Relaxed structures: Fm-3m Ag(110) on R-3m KLaS2(10-14)

3 cells of Ag(110) on 1 of KLaS2(10-14), with [001] along [1-210]; the film is strained by +4.6% and +1.4% in the plane and −2.0% along its normal. The learned potential PET-MAD placed the film on the substrate, for up to three pairs of terminations. DFT then relaxed up to 6 Å on each side of the interface, with the rest of the substrate held and the rest of the film rigid, and the same atoms of each slab alone.

The interface (Ag24K6La6S12), relaxed in r2SCAN+rVV10:
48
Lattice="4.2719 0 0 0 8.7787 0 0 0 40.96" pbc="T T F"
S 0.001 0.869 6.749
K 2.138 7.196 6.804
La 2.136 2.693 6.991
S 4.269 4.708 7.028
S 2.134 2.88 9.79
K 4.269 0.458 9.906
La 4.27 4.882 9.89
S 2.131 6.835 10.051
S 0 4.967 12.802
K 2.136 2.542 12.958
La 2.136 6.931 12.958
S 0 0.118 13.114
S 2.136 7.046 15.862
La 0 0.232 16.018
K 0 4.621 16.018
S 2.136 2.196 16.174
S 0.001 0.347 18.906
La 2.137 2.323 19.068
K 2.138 6.695 19.084
S 0.002 4.281 19.288
S 2.138 2.383 21.913
K 0.003 8.771 22.103
La 0.002 4.366 22.197
S 2.138 6.33 22.249
Ag 2.14 2.302 24.472
Ag 2.139 5.281 24.618
Ag 2.139 8.124 24.607
Ag 0.004 0.856 25.782
Ag 0.004 3.773 25.757
Ag 0.004 6.7 25.881
Ag 2.14 2.313 27.229
Ag 2.14 5.226 27.314
Ag 2.14 8.172 27.315
Ag 0.004 0.866 28.669
Ag 0.004 3.76 28.671
Ag 0.004 6.702 28.701
Ag 2.14 2.315 30.091
Ag 2.14 5.241 30.091
Ag 2.14 8.167 30.091
Ag 0.004 0.855 31.469
Ag 0.004 3.781 31.469
Ag 0.004 6.708 31.469
Ag 2.138 2.313 32.965
Ag 2.138 5.239 32.965
Ag 2.138 8.165 32.965
Ag 0 0.848 34.206
Ag 0 3.774 34.206
Ag 0 6.701 34.206

The strained slab of Fm-3m Ag(110) alone (Ag24), relaxed in r2SCAN+rVV10:
24
Lattice="4.2719 0 0 0 8.7787 0 0 0 23.04" pbc="T T F"
Ag 2.142 2.312 6.701
Ag 2.142 5.239 6.701
Ag 2.142 8.165 6.701
Ag 0.006 0.85 7.927
Ag 0.006 3.776 7.927
Ag 0.006 6.702 7.927
Ag 2.143 2.313 9.425
Ag 2.143 5.239 9.425
Ag 2.143 8.165 9.425
Ag 0.007 0.849 10.794
Ag 0.007 3.775 10.794
Ag 0.007 6.701 10.794
Ag 2.143 2.311 12.232
Ag 2.143 5.237 12.232
Ag 2.143 8.164 12.232
Ag 0.007 0.852 13.609
Ag 0.007 3.778 13.609
Ag 0.007 6.704 13.609
Ag 2.141 2.309 15.106
Ag 2.141 5.235 15.106
Ag 2.141 8.162 15.106
Ag 0.003 0.845 16.347
Ag 0.003 3.771 16.347
Ag 0.003 6.697 16.347
